Crystal record: FrLiCdTeSe (C2221)

FrLiCdTeSe was built from FrLiHgSe2 (I-4m2; itself a constructed crystal) by replacing 50% of the Se by Te in an ordered pattern, then replacing Hg by Cd.

We optimised the atoms and lattice with plane-wave r2SCAN in our DFT code, keeping the symmetry. We then ran the hybrid HSE06 (our DFT code) on the result. For comparison we relaxed it with PBEsol (our DFT code).

Computing times, on virtual CPUs of a shared AMD EPYC server
Method | k-points | One run
r2SCAN (our DFT code) | 4×4×4 | 88 s on 1 CPU
PBEsol (our DFT code) | 4×4×4 | 62 s on 1 CPU
r2SCAN+SOC (our DFT code) | 4×4×4 | 82 s on 4 CPUs
HSE06 (our DFT code) | 2×2×2 | 63 s on 1 CPU
DSH (VASP) | 2×2×2 | not given
One run is the wall time to compute the 10-atom cell from scratch, at fixed geometry with those k-points, plus any analysis of its bands, orbitals and charges, which differs between methods. One run of DSH (VASP) leaves out the run for its permittivity.

Spin-orbit coupling is left out of the properties listed below, though the crystal holds Te.

The crystal is orthorhombic (C2221). Its primitive cell in JSON:
{"lattice_angstrom": [[-4.5624, 4.5624, 0.0], [-4.5836, -4.5836, 0.0], [2.2918, 2.2918, 7.8077]], "species": ["Li", "Li", "Te", "Te", "Se", "Se", "Cd", "Cd", "Fr", "Fr"], "fractional": [[0.75, 0.9844, 0.5], [0.25, 0.5156, 0.5], [0.0, 0.3559, 0.7118], [0.5, 0.1441, 0.2882], [0.5, 0.8444, 0.6887], [0.0, 0.6556, 0.3113], [0.75, 0.5086, 0.5], [0.25, 0.9914, 0.5], [0.0, 0.0005, 0.001], [0.5, 0.4995, 0.999]]}

Property | r2SCAN | HSE06 | PBEsol
Band gap (eV) | 1.99 | 2.32 | 1.44
Formation energy (eV/atom) | −1.132 | n/a | −0.936
Volume per atom (Å³) | 32.65 | n/a | 30.93
Mean static permittivity | 9.9 | n/a | 10.9

In r2SCAN the gap is direct; the valence edge is mainly Te p and Se p. The hybrid DSH in the program VASP disagrees on the band gap, giving 2.98 eV. HLE17 in the program VASP has no result, as it failed a test of convergence.

At 0 K, r2SCAN finds no imaginary vibration at the zone centre.